Relaxed structures from a DFT study of Al on Ni's site at the antiphase boundary on (110) in NiAl (Pm-3m)

They can include metastable forms and reference structures, such as a clean host or a free molecule. Learned potentials proposed many of the starting structures, and made any amorphous part.

A guest at one site (Al73Ni71), relaxed in r2SCAN:
144
Lattice="0 8.1003 0 -8.5917 0 0 -1.4319 -2.842 24.3886" pbc="T T T"
Al -7.167 0.416 0.948
Al -4.301 0.415 0.947
Al -1.436 0.415 0.948
Ni -8.597 6.489 0.95
Ni -8.597 2.443 0.95
Ni -5.732 2.44 0.953
Ni -2.869 2.439 0.953
Al -7.164 4.465 0.953
Al -4.3 4.465 0.953
Al -1.438 4.465 0.952
Ni -5.734 6.491 0.952
Ni -2.868 6.49 0.952
Ni -8.597 0.408 2.973
Ni -5.735 0.403 2.967
Ni -2.867 0.404 2.968
Al -7.166 2.431 2.974
Al -4.301 2.432 2.973
Al -1.436 2.431 2.973
Ni -8.597 4.455 2.977
Ni -5.734 4.455 2.979
Ni -2.868 4.455 2.98
Al -7.169 6.482 2.972
Al -4.301 6.48 2.97
Al -1.434 6.482 2.972
Al -7.168 0.402 4.995
Al -4.301 0.403 4.979
Al -1.434 0.402 4.995
Ni -8.597 2.428 5
Ni -5.735 2.428 4.995
Ni -2.868 2.429 4.995
Al -7.164 4.452 4.998
Al -4.302 4.452 5.003
Al -1.438 4.452 4.998
Ni -8.598 6.473 5.002
Ni -5.737 6.476 4.986
Ni -2.866 6.477 4.987
Ni -8.598 0.407 7.026
Ni -5.714 0.406 6.991
Ni -2.89 0.406 6.991
Al -7.164 2.425 7.024
Al -4.302 2.43 7.022
Al -1.438 2.426 7.024
Ni -8.598 4.449 7.012
Ni -5.743 4.456 7.027
Ni -2.861 4.455 7.027
Al -7.172 6.473 7.026
Al -4.301 6.471 7.005
Al -1.431 6.473 7.026
Al -7.125 0.378 8.987
Al -1.479 0.378 8.986
Al -7.165 4.428 9.048
Al -4.301 4.422 9.043
Al -1.438 4.428 9.048
Ni -5.714 6.453 9.026
Ni -2.888 6.452 9.027
Al -4.301 0.378 9.06
Ni -8.597 2.386 9.074
Ni -5.727 2.395 9.059
Ni -2.875 2.395 9.058
Ni -8.598 6.491 9.118
Al -4.301 2.352 11.046
Al -7.133 2.49 11.044
Al -1.47 2.49 11.044
Al -7.07 6.323 11.026
Al -1.533 6.323 11.027
Al -4.301 6.496 11.029
Ni -5.817 0.38 11.063
Ni -2.784 0.379 11.064
Ni -8.597 4.431 11.064
Ni -5.653 4.412 11.082
Ni -2.949 4.412 11.084
Al -8.597 0.274 11.225
Ni -7.199 -0.355 13.161
Ni -1.402 -0.356 13.161
Ni -4.301 -0.337 13.175
Al -5.75 1.659 13.241
Al -2.85 1.659 13.241
Ni -7.148 3.725 13.201
Ni -4.302 3.658 13.211
Ni -1.454 3.725 13.201
Al -8.596 5.715 13.233
Al -5.707 5.715 13.249
Al -2.893 5.715 13.249
Al -8.596 1.764 13.343
Al -8.596 -0.357 15.208
Al -5.73 -0.357 15.203
Al -2.87 -0.357 15.202
Ni -4.3 1.665 15.219
Al -8.596 3.71 15.23
Al -5.73 3.692 15.218
Al -2.87 3.692 15.217
Ni -7.155 5.721 15.228
Ni -4.3 5.723 15.234
Ni -1.444 5.721 15.228
Ni -7.148 1.667 15.255
Ni -1.453 1.667 15.255
Ni -7.162 -0.384 17.232
Ni -4.299 -0.386 17.235
Ni -1.437 -0.384 17.232
Ni -4.299 3.668 17.248
Al -8.596 5.698 17.248
Al -8.596 1.649 17.258
Al -5.726 1.645 17.258
Al -2.875 1.645 17.259
Ni -7.157 3.671 17.25
Ni -1.441 3.671 17.25
Al -5.731 5.698 17.253
Al -2.869 5.698 17.253
Al -8.596 -0.38 19.264
Al -5.732 -0.382 19.265
Al -2.868 -0.382 19.265
Ni -7.163 1.644 19.278
Ni -4.3 1.642 19.282
Ni -1.437 1.645 19.278
Al -8.596 3.668 19.271
Al -5.731 3.668 19.273
Al -2.869 3.669 19.273
Ni -7.165 5.694 19.271
Ni -4.3 5.693 19.278
Ni -1.435 5.695 19.27
Al -8.597 -2.41 21.292
Al -5.734 -2.41 21.293
Al -2.867 -2.41 21.293
Ni -7.165 -0.385 21.29
Ni -4.3 -0.384 21.291
Ni -1.436 -0.385 21.29
Al -8.596 1.639 21.296
Al -5.734 1.639 21.298
Al -2.868 1.639 21.298
Ni -7.165 3.666 21.297
Ni -4.301 3.668 21.295
Ni -1.435 3.665 21.297
Ni -7.165 -2.419 23.312
Ni -4.3 -2.419 23.311
Ni -1.437 -2.42 23.311
Al -8.596 -0.394 23.315
Al -5.733 -0.394 23.316
Al -2.869 -0.394 23.316
Ni -7.164 1.632 23.319
Ni -4.301 1.632 23.317
Ni -1.436 1.63 23.318
Al -8.597 3.656 23.317
Al -5.732 3.656 23.318
Al -2.869 3.656 23.317

A guest at one site (Al73Ni71), relaxed in r2SCAN:
144
Lattice="0 8.1003 0 -8.5917 0 0 -1.4319 -2.842 24.3886" pbc="T T T"
Al -7.167 0.417 0.948
Al -4.301 0.416 0.945
Al -1.435 0.416 0.948
Ni -8.597 2.442 0.937
Ni -5.736 2.442 0.936
Ni -2.866 2.442 0.936
Al -7.167 4.467 0.949
Al -4.301 4.468 0.946
Al -1.434 4.468 0.949
Ni -8.597 6.493 0.955
Ni -5.735 6.492 0.957
Ni -2.868 6.492 0.957
Al -4.301 2.441 2.94
Ni -8.597 0.417 2.979
Ni -5.736 0.413 2.97
Ni -2.867 0.413 2.97
Al -7.167 2.442 2.959
Al -1.435 2.442 2.959
Ni -8.597 4.468 2.982
Ni -5.735 4.466 2.971
Ni -2.868 4.467 2.971
Al -7.166 6.492 2.974
Al -4.301 6.491 2.976
Al -1.435 6.492 2.974
Ni -5.707 2.443 4.947
Ni -2.897 2.443 4.947
Al -7.167 0.416 5
Al -4.301 0.413 4.991
Al -1.436 0.416 4.999
Ni -8.598 2.442 4.973
Al -7.166 4.472 5.001
Al -4.301 4.476 4.994
Al -1.436 4.472 5.001
Ni -8.598 6.492 5.003
Ni -5.741 6.495 4.999
Ni -2.862 6.494 4.999
Al -7.101 2.451 6.925
Al -1.502 2.451 6.925
Ni -5.719 0.425 7.019
Ni -2.885 0.425 7.019
Al -4.301 2.449 7.026
Ni -5.718 4.486 7.022
Ni -2.886 4.485 7.023
Al -7.169 6.498 7.021
Al -4.301 6.501 7.014
Al -1.434 6.498 7.021
Ni -8.598 0.465 7.064
Ni -8.598 4.438 7.073
Al -8.597 2.431 9.036
Al -7.099 0.323 9.06
Al -1.504 0.323 9.06
Al -4.301 0.44 9.061
Ni -5.809 2.433 9.052
Ni -2.793 2.434 9.052
Al -4.301 4.427 9.062
Al -7.103 4.543 9.064
Al -1.499 4.543 9.065
Ni -8.597 6.487 9.056
Ni -5.678 6.483 9.062
Ni -2.925 6.483 9.063
Ni -8.596 0.449 11.025
Al -4.302 2.436 11.027
Ni -8.596 4.423 11.04
Ni -5.714 0.402 11.089
Ni -2.887 0.402 11.089
Al -7.105 2.435 11.131
Al -1.498 2.435 11.131
Ni -5.722 4.46 11.083
Ni -2.88 4.461 11.083
Al -7.169 6.489 11.051
Al -4.302 6.482 11.061
Al -1.434 6.489 11.051
Ni -7.17 -0.37 13.198
Ni -4.301 -0.384 13.213
Ni -1.431 -0.37 13.198
Al -8.596 1.642 13.25
Ni -7.161 3.678 13.223
Ni -4.301 3.678 13.204
Ni -1.44 3.677 13.224
Al -8.596 5.688 13.236
Al -5.736 5.694 13.245
Al -2.864 5.695 13.245
Al -5.716 1.636 13.266
Al -2.885 1.636 13.266
Al -8.596 -0.386 15.21
Al -5.736 -0.387 15.215
Al -2.864 -0.387 15.215
Ni -7.164 1.642 15.235
Ni -4.3 1.637 15.243
Ni -1.436 1.641 15.234
Al -8.596 3.666 15.221
Al -5.728 3.666 15.219
Al -2.872 3.666 15.219
Ni -7.166 5.691 15.227
Ni -4.3 5.694 15.226
Ni -1.434 5.691 15.227
Ni -7.166 -0.415 17.238
Ni -4.299 -0.415 17.238
Ni -1.433 -0.416 17.236
Ni -7.163 3.635 17.243
Ni -4.299 3.636 17.245
Ni -1.436 3.635 17.243
Al -8.596 1.617 17.255
Al -5.733 1.616 17.257
Al -2.867 1.616 17.257
Al -8.596 5.666 17.252
Al -5.732 5.667 17.251
Al -2.868 5.667 17.251
Al -8.596 -0.405 19.264
Al -5.732 -0.405 19.264
Al -2.868 -0.404 19.264
Ni -7.165 1.62 19.277
Ni -4.3 1.621 19.278
Ni -1.436 1.621 19.277
Al -8.596 3.646 19.27
Al -5.732 3.646 19.27
Al -2.868 3.646 19.27
Ni -7.164 5.671 19.274
Ni -4.3 5.672 19.273
Ni -1.436 5.671 19.274
Al -8.596 -2.423 21.291
Al -5.732 -2.424 21.292
Al -2.869 -2.424 21.291
Ni -7.165 -0.396 21.287
Ni -4.301 -0.396 21.287
Ni -1.437 -0.396 21.287
Al -8.596 1.628 21.293
Al -5.733 1.628 21.294
Al -2.869 1.628 21.293
Ni -7.164 3.654 21.295
Ni -4.301 3.654 21.295
Ni -1.437 3.655 21.298
Ni -7.165 -2.425 23.311
Ni -4.3 -2.425 23.31
Ni -1.437 -2.426 23.309
Al -8.597 -0.4 23.308
Al -5.733 -0.4 23.309
Al -2.868 -0.4 23.308
Ni -7.165 1.625 23.312
Ni -4.3 1.624 23.313
Ni -1.437 1.624 23.31
Al -8.596 3.65 23.318
Al -5.732 3.651 23.318
Al -2.869 3.65 23.318

A guest at one site (Al73Ni71), relaxed in r2SCAN:
144
Lattice="0 8.1003 0 -8.5917 0 0 -1.4319 -2.842 24.3886" pbc="T T T"
Al -7.165 0.418 0.936
Al -4.301 0.418 0.919
Al -1.436 0.418 0.936
Ni -5.736 2.445 0.946
Ni -2.866 2.446 0.946
Ni -5.735 6.492 0.945
Ni -2.867 6.492 0.945
Ni -8.597 2.442 0.953
Al -7.167 4.468 0.95
Al -4.301 4.468 0.95
Al -1.434 4.468 0.95
Ni -8.597 6.496 0.951
Ni -5.707 0.415 2.933
Ni -2.894 0.415 2.933
Ni -8.597 0.416 2.954
Al -7.168 2.445 2.974
Al -4.301 2.447 2.964
Al -1.433 2.445 2.974
Ni -8.597 4.47 2.983
Ni -5.74 4.465 2.979
Ni -2.861 4.464 2.979
Al -7.167 6.489 2.972
Al -4.301 6.486 2.963
Al -1.435 6.489 2.972
Al -7.103 0.416 4.907
Al -1.499 0.417 4.908
Al -4.301 0.419 5.011
Ni -8.597 2.399 5.048
Ni -5.72 2.446 4.988
Ni -2.883 2.446 4.988
Al -7.168 4.469 4.999
Al -4.301 4.468 4.992
Al -1.434 4.469 4.999
Ni -8.598 6.531 5.039
Ni -5.717 6.489 4.987
Ni -2.885 6.489 4.987
Al -8.597 0.427 7.033
Ni -5.822 0.43 7.035
Ni -2.784 0.43 7.034
Al -4.301 2.409 7.027
Al -7.101 2.541 7.027
Al -1.502 2.54 7.027
Ni -8.598 4.479 7.034
Ni -5.67 4.48 7.038
Ni -2.934 4.48 7.039
Al -7.102 6.41 7.026
Al -1.501 6.41 7.026
Al -4.301 6.538 7.026
Ni -8.596 2.389 9.014
Ni -8.597 6.524 9.013
Al -4.301 0.405 9.059
Ni -5.721 2.433 9.063
Ni -2.882 2.433 9.064
Al -7.171 4.455 9.073
Al -4.301 4.452 9.085
Al -1.432 4.455 9.074
Ni -5.718 6.475 9.065
Ni -2.885 6.475 9.064
Al -7.101 0.403 9.163
Al -1.501 0.403 9.162
Al -7.169 2.432 11.044
Al -1.433 2.432 11.044
Al -7.171 6.474 11.043
Al -1.433 6.474 11.043
Ni -8.596 0.399 11.097
Ni -5.702 0.391 11.119
Ni -2.899 0.392 11.119
Al -4.302 2.436 11.052
Ni -8.597 4.449 11.08
Ni -5.744 4.448 11.079
Ni -2.859 4.448 11.079
Al -4.301 6.467 11.052
Ni -7.168 -0.377 13.208
Ni -4.301 -0.384 13.219
Ni -1.433 -0.377 13.208
Al -8.596 1.646 13.242
Al -5.73 1.645 13.248
Al -2.87 1.645 13.248
Ni -7.163 3.675 13.203
Ni -4.301 3.681 13.203
Ni -1.438 3.675 13.203
Al -8.596 5.692 13.238
Al -5.736 5.695 13.241
Al -2.864 5.695 13.241
Al -8.596 -0.382 15.213
Al -5.734 -0.383 15.215
Al -2.867 -0.383 15.214
Ni -7.165 1.644 15.227
Ni -4.3 1.643 15.232
Ni -1.435 1.643 15.226
Al -8.596 3.667 15.209
Al -5.733 3.668 15.21
Al -2.868 3.668 15.21
Ni -7.166 5.693 15.225
Ni -4.3 5.694 15.223
Ni -1.434 5.693 15.225
Ni -7.164 -0.412 17.237
Ni -4.299 -0.411 17.238
Ni -1.435 -0.412 17.236
Ni -7.164 3.639 17.234
Ni -4.299 3.641 17.232
Ni -1.435 3.64 17.233
Al -8.596 5.67 17.248
Al -5.733 5.671 17.246
Al -2.868 5.671 17.246
Al -8.596 1.62 17.251
Al -5.733 1.621 17.251
Al -2.867 1.621 17.251
Al -8.596 -0.401 19.263
Al -5.732 -0.401 19.264
Al -2.868 -0.401 19.263
Ni -7.163 1.624 19.275
Ni -4.301 1.623 19.275
Ni -1.436 1.625 19.275
Al -8.596 3.648 19.262
Al -5.732 3.648 19.262
Al -2.868 3.648 19.261
Ni -7.164 5.674 19.268
Ni -4.3 5.673 19.267
Ni -1.437 5.675 19.268
Al -8.597 -2.421 21.284
Al -5.732 -2.422 21.284
Al -2.868 -2.421 21.283
Ni -7.165 -0.395 21.288
Ni -4.3 -0.395 21.289
Ni -1.437 -0.395 21.288
Al -8.596 1.629 21.292
Al -5.732 1.629 21.293
Al -2.869 1.629 21.292
Ni -7.165 3.656 21.287
Ni -4.3 3.656 21.287
Ni -1.437 3.656 21.287
Ni -7.167 -2.423 23.297
Ni -4.298 -2.423 23.297
Ni -1.436 -2.425 23.299
Al -8.598 -0.398 23.312
Al -5.733 -0.397 23.311
Al -2.867 -0.398 23.312
Ni -7.166 1.626 23.315
Ni -4.299 1.627 23.315
Ni -1.436 1.626 23.313
Al -8.598 3.652 23.311
Al -5.733 3.651 23.309
Al -2.867 3.651 23.311

A guest at one site (Al73Ni71), relaxed in r2SCAN:
144
Lattice="0 8.1003 0 -8.5917 0 0 -1.4319 -2.842 24.3886" pbc="T T T"
Al -7.102 0.42 0.855
Al -1.499 0.419 0.855
Ni -5.718 2.45 0.945
Ni -2.883 2.449 0.945
Al -7.169 4.47 0.945
Al -4.301 4.469 0.936
Al -1.432 4.469 0.945
Ni -5.718 6.49 0.944
Ni -2.884 6.49 0.944
Al -4.301 0.419 0.956
Ni -8.596 2.405 0.998
Ni -8.597 6.536 0.999
Al -8.597 0.417 2.984
Ni -5.816 0.416 2.982
Ni -2.786 0.416 2.981
Al -4.301 2.406 2.978
Al -7.1 2.533 2.979
Al -1.502 2.533 2.978
Ni -8.597 4.467 2.98
Ni -5.671 4.467 2.98
Ni -2.931 4.467 2.981
Al -7.1 6.403 2.977
Al -1.502 6.403 2.977
Al -4.301 6.53 2.978
Al -4.302 0.422 5.006
Ni -8.597 2.404 4.954
Ni -5.718 2.452 5.011
Ni -2.886 2.452 5.011
Al -7.17 4.472 5.016
Al -4.301 4.474 5.025
Al -1.433 4.472 5.016
Ni -8.598 6.539 4.954
Ni -5.72 6.494 5.009
Ni -2.883 6.493 5.009
Al -7.102 0.424 5.109
Al -1.501 0.424 5.109
Al -7.168 2.455 7.031
Al -4.301 2.459 7.04
Al -1.435 2.455 7.031
Ni -8.598 4.483 7.04
Ni -5.743 4.484 7.039
Ni -2.862 4.484 7.04
Al -7.168 6.499 7.03
Al -4.301 6.497 7.038
Al -1.435 6.499 7.03
Ni -8.598 0.433 7.065
Ni -5.709 0.434 7.09
Ni -2.896 0.434 7.089
Al -7.166 0.405 9.083
Al -4.301 0.404 9.101
Al -1.437 0.405 9.083
Ni -8.598 2.429 9.055
Ni -5.735 2.431 9.062
Ni -2.868 2.431 9.063
Al -7.167 4.455 9.07
Al -4.301 4.455 9.068
Al -1.436 4.455 9.07
Ni -8.597 6.482 9.053
Ni -5.736 6.478 9.06
Ni -2.868 6.479 9.06
Al -7.167 2.428 11.044
Al -4.301 2.43 11.046
Al -1.436 2.428 11.045
Al -7.167 6.477 11.042
Al -4.302 6.475 11.044
Al -1.436 6.477 11.042
Ni -8.596 0.396 11.087
Ni -5.735 0.396 11.091
Ni -2.866 0.396 11.091
Ni -8.597 4.447 11.075
Ni -5.734 4.447 11.073
Ni -2.868 4.447 11.074
Ni -7.165 -0.38 13.202
Ni -4.301 -0.38 13.203
Ni -1.436 -0.379 13.202
Al -8.595 1.641 13.239
Al -5.732 1.642 13.24
Al -2.868 1.642 13.24
Ni -7.164 3.673 13.199
Ni -4.301 3.675 13.198
Ni -1.436 3.673 13.199
Al -8.596 5.691 13.233
Al -5.733 5.691 13.233
Al -2.867 5.692 13.233
Al -8.596 -0.386 15.206
Al -5.732 -0.385 15.206
Al -2.868 -0.386 15.205
Ni -7.164 1.64 15.223
Ni -4.3 1.639 15.223
Ni -1.436 1.64 15.223
Al -8.596 3.664 15.204
Al -5.732 3.664 15.204
Al -2.869 3.664 15.204
Ni -7.164 5.69 15.216
Ni -4.3 5.689 15.215
Ni -1.436 5.689 15.215
Ni -7.164 -0.414 17.23
Ni -4.299 -0.415 17.23
Ni -1.435 -0.414 17.228
Al -8.596 1.618 17.246
Al -5.732 1.618 17.246
Al -2.868 1.617 17.246
Ni -7.164 3.637 17.228
Ni -4.299 3.637 17.229
Ni -1.436 3.636 17.227
Al -8.597 5.668 17.237
Al -5.732 5.668 17.237
Al -2.867 5.668 17.237
Al -8.597 -0.403 19.257
Al -5.732 -0.402 19.256
Al -2.866 -0.402 19.257
Ni -7.165 1.623 19.273
Ni -4.299 1.623 19.273
Ni -1.436 1.623 19.272
Al -8.598 3.647 19.257
Al -5.732 3.646 19.255
Al -2.866 3.647 19.257
Ni -7.167 5.672 19.253
Ni -4.297 5.672 19.253
Ni -1.436 5.673 19.257
Al -8.597 -2.423 21.275
Al -5.732 -2.422 21.257
Al -2.868 -2.422 21.274
Ni -7.166 -0.394 21.281
Ni -4.298 -0.394 21.281
Ni -1.436 -0.396 21.289
Al -8.597 1.628 21.288
Al -5.733 1.628 21.29
Al -2.867 1.628 21.288
Ni -7.167 3.653 21.28
Ni -4.298 3.653 21.281
Ni -1.436 3.655 21.288
Ni -7.139 -2.424 23.265
Ni -4.326 -2.424 23.264
Ni -1.437 -2.424 23.287
Al -8.598 -0.396 23.312
Al -5.733 -0.392 23.304
Al -2.866 -0.396 23.312
Ni -7.173 1.627 23.312
Ni -4.291 1.627 23.312
Ni -1.437 1.625 23.311
Al -8.599 3.65 23.312
Al -5.733 3.646 23.303
Al -2.866 3.65 23.312

A guest at one site (Al73Ni71), relaxed in r2SCAN:
144
Lattice="0 8.1003 0 -8.5917 0 0 -1.4319 -2.842 24.3886" pbc="T T T"
Al -7.1 0.329 0.952
Al -1.502 0.33 0.952
Al -4.301 0.457 0.953
Al -8.596 2.445 0.953
Ni -5.818 2.444 0.956
Ni -2.784 2.444 0.955
Al -4.301 4.431 0.953
Al -7.099 4.559 0.954
Al -1.502 4.559 0.954
Ni -8.597 6.495 0.957
Ni -5.67 6.495 0.957
Ni -2.931 6.495 0.958
Ni -8.597 0.459 2.936
Ni -8.597 4.425 2.936
Ni -5.719 0.412 2.991
Ni -2.883 0.412 2.991
Al -4.301 2.443 2.975
Ni -5.718 4.47 2.991
Ni -2.884 4.47 2.991
Al -7.169 6.493 2.987
Al -4.301 6.493 2.997
Al -1.433 6.493 2.987
Al -7.103 2.443 3.078
Al -1.499 2.443 3.077
Al -7.168 0.42 5.013
Al -4.301 0.418 5.022
Al -1.435 0.42 5.013
Ni -8.597 2.447 5.026
Ni -5.707 2.449 5.049
Ni -2.896 2.448 5.048
Al -7.168 4.476 5.013
Al -4.301 4.479 5.022
Al -1.435 4.476 5.013
Ni -8.597 6.497 5.002
Ni -5.742 6.498 5.002
Ni -2.861 6.498 5.002
Ni -8.598 0.435 7.041
Ni -5.737 0.431 7.048
Ni -2.868 0.432 7.048
Al -7.166 2.452 7.042
Al -1.437 2.452 7.042
Ni -8.598 4.482 7.041
Ni -5.737 4.486 7.048
Ni -2.867 4.486 7.049
Al -7.168 6.502 7.03
Al -4.301 6.503 7.028
Al -1.436 6.503 7.03
Al -4.301 2.452 7.06
Al -7.168 0.405 9.071
Al -4.302 0.404 9.072
Al -1.436 0.405 9.071
Ni -8.598 2.43 9.064
Ni -5.737 2.429 9.067
Ni -2.867 2.429 9.067
Al -7.167 4.455 9.072
Al -4.301 4.456 9.073
Al -1.436 4.455 9.072
Ni -8.597 6.481 9.053
Ni -5.735 6.48 9.051
Ni -2.868 6.48 9.051
Al -7.166 2.428 11.045
Al -4.302 2.428 11.045
Al -1.437 2.428 11.045
Al -7.166 6.478 11.039
Al -4.302 6.478 11.038
Al -1.437 6.478 11.038
Ni -8.596 0.398 11.077
Ni -5.734 0.398 11.075
Ni -2.868 0.398 11.075
Ni -8.597 4.446 11.078
Ni -5.734 4.447 11.077
Ni -2.868 4.447 11.078
Ni -7.165 -0.378 13.193
Ni -4.301 -0.378 13.193
Ni -1.437 -0.378 13.193
Al -8.595 1.642 13.235
Al -5.732 1.641 13.235
Al -2.868 1.642 13.234
Ni -7.164 3.672 13.201
Ni -4.301 3.672 13.2
Ni -1.437 3.672 13.202
Al -8.595 5.69 13.231
Al -5.732 5.691 13.232
Al -2.869 5.691 13.231
Al -8.597 -0.386 15.197
Al -5.732 -0.386 15.197
Al -2.867 -0.386 15.196
Ni -7.164 1.639 15.218
Ni -4.299 1.639 15.218
Ni -1.436 1.639 15.217
Al -8.596 3.664 15.205
Al -5.732 3.664 15.206
Al -2.868 3.664 15.205
Ni -7.164 5.69 15.215
Ni -4.299 5.69 15.215
Ni -1.436 5.69 15.214
Ni -7.165 -0.414 17.214
Ni -4.297 -0.414 17.214
Ni -1.435 -0.414 17.217
Al -8.598 1.618 17.241
Al -5.732 1.619 17.239
Al -2.866 1.618 17.241
Ni -7.165 3.636 17.233
Ni -4.298 3.636 17.234
Ni -1.435 3.636 17.232
Al -8.598 5.667 17.239
Al -5.732 5.666 17.238
Al -2.866 5.667 17.239
Al -8.596 -0.403 19.245
Al -5.732 -0.404 19.228
Al -2.867 -0.403 19.245
Ni -7.166 1.623 19.262
Ni -4.298 1.624 19.261
Ni -1.436 1.622 19.27
Al -8.598 3.647 19.258
Al -5.732 3.647 19.26
Al -2.866 3.647 19.259
Ni -7.166 5.67 19.261
Ni -4.298 5.67 19.261
Ni -1.436 5.675 19.268
Ni -7.138 -0.395 21.241
Ni -4.326 -0.395 21.241
Al -8.599 -2.425 21.286
Al -5.732 -2.428 21.277
Al -2.866 -2.425 21.286
Ni -1.437 -0.396 21.263
Al -8.599 1.631 21.288
Al -5.733 1.634 21.278
Al -2.866 1.63 21.287
Ni -7.173 3.655 21.289
Ni -4.292 3.655 21.289
Ni -1.436 3.655 21.29
Al -8.533 -0.399 23.217
Al -2.931 -0.399 23.217
Ni -7.149 -2.428 23.302
Ni -4.316 -2.428 23.303
Al -5.733 -0.398 23.32
Ni -7.15 1.631 23.303
Ni -4.315 1.631 23.303
Al -8.6 3.652 23.309
Al -5.732 3.652 23.301
Al -2.864 3.652 23.309
Ni -1.436 -2.383 23.356
Ni -1.437 1.584 23.36
